Relaxed structures: P4/nmm PrSF(001) on Pnnm OsP2(101)

2 cells of PrSF(001) on 1 of OsP2(101), with [1-10] along [10-1]; the film is strained by +4.9% and +4.5% in the plane and −5.3% along its normal. The learned potential PET-MAD placed the film on the substrate, for up to three pairs of terminations. DFT then relaxed up to 6 Å on each side of the interface, with the rest of the substrate held and the rest of the film rigid, and the same atoms of each slab alone.

The interface (12 F, 18 Os, 36 P, 12 Pr and 12 S atoms), relaxed in r2SCAN+rVV10:
90
Lattice="5.8719 0 0 0 5.8946 0 0 0 56" pbc="T T F"
P 5.146 3.721 7.457
P 2.208 5.129 7.452
Os 2.994 3.022 7.861
Os 0.06 5.828 7.863
P 3.725 0.76 7.968
P 0.787 2.197 7.967
P 3.655 3.693 9.889
P 0.72 5.153 9.889
Os 4.367 0.008 10.308
Os 1.428 2.942 10.306
P 2.166 0.752 10.699
P 5.098 2.198 10.7
P 2.19 3.696 12.398
P 5.126 5.146 12.398
Os 2.907 0 12.811
Os 5.843 2.947 12.811
P 0.689 0.748 13.224
P 3.625 2.199 13.224
P 0.727 3.696 14.938
P 3.663 5.146 14.938
Os 1.444 0 15.351
Os 4.38 2.947 15.351
P 5.098 0.748 15.764
P 2.162 2.199 15.764
P 5.136 3.696 17.478
P 2.2 5.146 17.478
Os 5.853 0 17.891
Os 2.917 2.947 17.891
P 3.634 0.748 18.304
P 0.698 2.199 18.304
P 3.672 3.696 20.017
P 0.736 5.146 20.017
Os 4.39 0 20.431
Os 1.454 2.947 20.431
P 2.171 0.748 20.844
P 5.107 2.199 20.844
P 2.209 3.696 22.557
P 5.145 5.146 22.557
Os 2.926 0 22.971
Os 5.862 2.947 22.971
P 0.708 0.748 23.384
P 3.644 2.199 23.384
P 0.724 3.692 25.103
P 3.659 5.149 25.104
Os 4.375 2.954 25.511
Os 1.439 5.887 25.51
P 5.095 0.753 25.935
P 2.16 2.192 25.936
P 5.103 3.738 27.674
P 2.168 5.106 27.675
Os 0 0.053 28.016
Os 2.934 2.897 28.02
P 3.616 0.688 28.414
P 0.681 2.256 28.403
S 3.566 3.069 30.461
S 0.629 5.771 30.463
Pr 3.615 0.011 31.301
Pr 0.681 2.934 31.297
F 2.102 1.455 32.772
F 5.039 1.49 32.772
F 2.101 4.44 32.806
F 5.038 4.395 32.806
Pr 3.567 2.952 34.297
Pr 0.631 5.885 34.297
S 0.637 2.945 35.064
S 3.573 5.892 35.064
S 3.574 2.945 37.131
S 0.638 5.892 37.131
Pr 0.637 2.946 37.892
Pr 3.573 5.893 37.892
F 2.104 1.472 39.377
F 5.041 1.471 39.378
F 2.105 4.418 39.378
F 5.04 4.419 39.377
Pr 0.638 0 40.862
Pr 3.575 2.947 40.862
S 0.637 2.945 41.625
S 3.573 5.892 41.625
S 3.574 2.945 43.692
S 0.638 5.892 43.692
Pr 0.637 2.944 44.472
Pr 3.573 5.891 44.472
F 2.109 1.471 46.016
F 5.047 1.473 46.015
F 2.111 4.42 46.015
F 5.045 4.418 46.016
Pr 0.645 0.002 47.567
Pr 3.581 2.949 47.567
S 3.578 0.009 48.413
S 0.642 2.956 48.413

The strained slab of P4/nmm PrSF(001) alone (12 F, 12 Pr and 12 S atoms), relaxed in r2SCAN+rVV10:
36
Lattice="5.8719 0 0 0 5.8946 0 0 0 32" pbc="T T F"
S 3.238 2.941 7.091
S 0.302 5.888 7.091
Pr 0.303 2.942 7.941
Pr 3.239 5.889 7.941
F 1.771 1.467 9.435
F 4.707 1.467 9.435
F 1.771 4.414 9.435
F 4.707 4.414 9.435
Pr 3.239 2.941 10.913
Pr 0.303 5.888 10.913
S 0.303 2.94 11.686
S 3.239 5.888 11.686
S 3.24 2.94 13.753
S 0.304 5.888 13.753
Pr 0.303 2.941 14.514
Pr 3.239 5.888 14.514
F 1.77 1.467 15.999
F 4.707 1.467 16
F 1.771 4.414 16
F 4.706 4.414 15.999
Pr 3.24 2.943 17.485
Pr 0.304 5.89 17.485
S 0.303 2.94 18.247
S 3.239 5.888 18.247
S 3.24 2.94 20.314
S 0.304 5.888 20.314
Pr 0.302 2.939 21.094
Pr 3.238 5.887 21.094
F 1.774 1.467 22.638
F 4.713 1.468 22.637
F 1.777 4.415 22.637
F 4.71 4.414 22.638
Pr 3.247 2.945 24.189
Pr 0.311 5.892 24.189
S 3.244 0.004 25.035
S 0.308 2.951 25.035
